Relaxed structures: CoPt4Ni2Cu

The amount of Pd in CoPt4Ni2Cu was varied, by putting it in place of one Ni atom (site 2 of 2) in cells of 72, 32 and 16 atoms. In each cell the atoms and the lattice relaxed.

Pd substituting for Ni (site 2 of 2) in CoPt4Ni2Cu (P4mm), 5.56% Pd, spin-polarized, relaxed in PBEsol:
{"group": "P4mm", "cell": {"a": 8.066, "c": 14.436}, "sites": [["Co", "1a", 0, 0, 0.9996], ["Co", "4d", 0.3327, 0.3327, 0.9996], ["Co", "4e", 0, 0.3324, 0.9997], ["Cu", "1a", 0, 0, 0.7493], ["Cu", "4d", 0.3351, 0.3351, 0.7489], ["Cu", "4e", 0, 0.3354, 0.7492], ["Ni", "1a", 0, 0, 0.2491], ["Ni", "4d", 0.332, 0.332, 0.4974], ["Ni", "4d", 0.3349, 0.3349, 0.2494], ["Ni", "4e", 0, 0.3338, 0.4974], ["Ni", "4e", 0, 0.3354, 0.249], ["Pd", "1a", 0, 0, 0.4976], ["Pt", "1b", 0.5, 0.5, 0.1231], ["Pt", "1b", 0.5, 0.5, 0.3752], ["Pt", "1b", 0.5, 0.5, 0.6193], ["Pt", "1b", 0.5, 0.5, 0.878], ["Pt", "4d", 0.1667, 0.1667, 0.8768], ["Pt", "4d", 0.1668, 0.1668, 0.1242], ["Pt", "4d", 0.1688, 0.1688, 0.3701], ["Pt", "4d", 0.1689, 0.1689, 0.6247], ["Pt", "4f", 0.1668, 0.5, 0.8776], ["Pt", "4f", 0.1668, 0.5, 0.1235], ["Pt", "4f", 0.1668, 0.5, 0.374], ["Pt", "4f", 0.1668, 0.5, 0.6204]]}

Pd substituting for Ni (site 2 of 2) in CoPt4Ni2Cu (P4mm), 12.5% Pd, spin-polarized, relaxed in PBEsol:
{"group": "I4mm", "cell": {"a": 5.378, "c": 29.02}, "sites": [["Co", "2a", 0, 0, 0.4999], ["Co", "2a", 0, 0, 0.9998], ["Co", "4b", 0, 0.5, 0.4998], ["Cu", "2a", 0, 0, 0.3749], ["Cu", "2a", 0, 0, 0.8756], ["Cu", "4b", 0, 0.5, 0.3752], ["Ni", "2a", 0, 0, 0.1242], ["Ni", "2a", 0, 0, 0.6238], ["Ni", "2a", 0, 0, 0.7487], ["Ni", "4b", 0, 0.5, 0.1239], ["Ni", "4b", 0, 0.5, 0.2487], ["Pd", "2a", 0, 0, 0.2487], ["Pt", "8c", 0.2474, 0.2474, 0.8122], ["Pt", "8c", 0.2475, 0.2475, 0.685], ["Pt", "8c", 0.2498, 0.2498, 0.439], ["Pt", "8c", 0.2499, 0.2499, 0.0616]]}

Pd substituting for Ni (site 2 of 2) in CoPt4Ni2Cu (P4mm), 25% Pd, spin-polarized, relaxed in PBEsol:
16
Lattice="-2.6926 2.6926 0 -2.6926 -2.6926 0 2.6926 0 14.6059" pbc="T T T"
Pt -1.346 -1.346 1.784
Pt -1.346 1.346 1.784
Ni -2.693 0 3.591
Ni 0 0 3.595
Pt -1.346 -1.346 5.352
Pt -1.346 1.346 5.352
Ni -2.693 0 7.263
Pd 0 0 7.264
Pt -1.346 -1.346 9.173
Pt -1.346 1.346 9.173
Cu -2.693 0 10.992
Cu 0 0 10.993
Pt -1.346 -1.346 12.839
Pt -1.346 1.346 12.839
Co -2.693 0 14.598
Co 0 0 14.602
